Relaxed surfaces of TlSiTe2 (P-421c)

Miller indices refer to the conventional cell with roughly a = 9.2 Å, c = 12.9 Å. A slab's termination, or an adsorbate's site, needn't be the most stable one. Unless it was free, the lattice is the bulk crystal's, which may come from another functional.

A (101) slab (16 Si, 32 Te and 16 Tl atoms), relaxed in r2SCAN+rVV10:
64
Lattice="9.0531 0 0 0 15.7235 0 0 0 30.5739" pbc="T T F"
Tl 3.239 6.403 7.768
Te 0.331 13.735 7.829
Te 6.296 5.419 8.492
Te 5.076 9.305 9.218
Te 8.507 1.663 9.35
Tl 1.615 11.198 9.281
Tl 6.19 12.778 9.361
Si 0.536 15.108 9.822
Tl 5.15 2.753 10.184
Si 5.645 7.022 10.209
Te 2.313 4.494 10.323
Te 2.752 0.145 10.812
Si 3.572 6.386 11.293
Te 1.916 8.323 11.296
Si 4.031 9.699 11.533
Te 8.212 11.542 11.539
Si 8.616 13.985 11.722
Si 8.144 1.581 11.84
Te 3.67 12.122 11.841
Te 7.355 7.717 11.975
Te 6.465 15.328 11.975
Si 1.241 0.918 12.727
Te 7.023 3.516 12.87
Tl 0.694 5.256 13.086
Si 5.267 8.489 13.219
Te 4.194 6.216 13.743
Te 0.714 14.466 13.942
Tl 6.417 12.465 14.14
Te 2.449 2.478 14.214
Tl 4.123 15.407 14.664
Tl 2.902 11.709 15.045
Te 1.149 8.904 15.172
Te 5.675 9.555 15.401
Tl 7.428 6.75 15.529
Tl 8.649 3.052 15.91
Te 6.975 0.258 16.36
Tl 1.89 5.994 16.434
Te 5.24 3.992 16.631
Te 8.72 12.243 16.831
Si 0.74 9.97 17.355
Tl 5.221 13.203 17.488
Te 2.496 14.943 17.704
Si 5.768 1.817 17.847
Te 1.938 3.131 18.599
Te 2.828 10.742 18.598
Si 3.618 1.154 18.734
Te 8.197 6.337 18.733
Si 4.089 4.474 18.852
Te 3.686 6.917 19.034
Si 8.557 8.76 19.041
Te 6.443 10.136 19.278
Si 8.099 12.073 19.281
Te 7.278 2.591 19.762
Te 6.839 13.965 20.251
Si 1.119 11.437 20.365
Tl 0.623 15.706 20.39
Si 5.062 3.351 20.752
Te 3.98 1.072 21.224
Tl 1.664 5.681 21.213
Tl 6.142 7.261 21.293
Te 0.55 9.154 21.356
Te 1.77 13.04 22.082
Te 4.857 4.724 22.745
Tl 7.766 12.056 22.806

A (100) slab (16 Si, 32 Te and 16 Tl atoms), relaxed in r2SCAN+rVV10:
64
Lattice="9.0531 0 0 0 12.8557 0 0 0 33.3741" pbc="T T F"
Te 8.368 6.528 7.202
Tl 1.214 9.664 7.482
Te 0.314 2.657 7.997
Si 0.483 4.933 8.838
Te 7.278 10.16 8.841
Te 2.653 6.211 9.201
Si 7.974 7.859 9.297
Tl 6.114 2.647 9.758
Si 1.073 7.785 10.436
Te 6.324 6.276 10.492
Tl 1.531 1.345 10.628
Te 2.3 9.919 10.694
Si 8.502 5.052 11.023
Tl 8.563 11.479 11.566
Te 5.055 12.692 11.657
Te 3.569 3.596 12.162
Te 8.103 2.935 12.26
Te 0.582 6.653 12.649
Tl 3.975 7.794 12.608
Si 3.991 1.464 13.334
Te 6.825 9.278 13.416
Si 5.661 11.41 13.783
Te 1.9 0.151 13.934
Tl 6.358 5.186 13.934
Te 7.297 0.194 14.88
Si 3.57 11.389 14.979
Tl 2.81 5.096 15.054
Si 5.178 1.481 15.435
Te 2.377 9.27 15.372
Tl 5.22 7.818 16.213
Te 8.658 6.597 16.273
Te 1.023 2.846 16.702
Te 5.549 3.582 16.673
Te 4.131 12.687 17.101
Tl 0.694 11.466 17.162
Si 0.651 4.946 17.939
Te 6.903 10.014 18.002
Tl 7.337 1.332 18.32
Si 8.096 7.894 18.395
Te 2.77 6.234 18.495
Tl 1.831 1.242 19.44
Te 6.426 6.276 19.44
Si 1.134 7.874 19.591
Si 8.518 4.964 20.04
Te 2.299 10.006 19.958
Te 5.108 12.63 20.725
Tl 8.502 11.49 20.766
Te 3.576 3.493 21.114
Te 8.096 2.832 21.212
Te 0.528 6.591 21.717
Tl 4.037 7.805 21.808
Si 3.976 1.375 22.351
Tl 6.058 5.083 22.746
Te 6.827 9.365 22.68
Te 1.797 0.152 22.882
Si 5.6 11.499 22.938
Tl 1.587 3.781 23.616
Si 3.447 11.424 24.077
Te 7.18 0.216 24.174
Si 5.01 1.495 24.536
Te 2.752 9.124 24.533
Te 4.841 3.771 25.377
Tl 5.741 9.619 25.892
Te 3.841 12.755 26.172
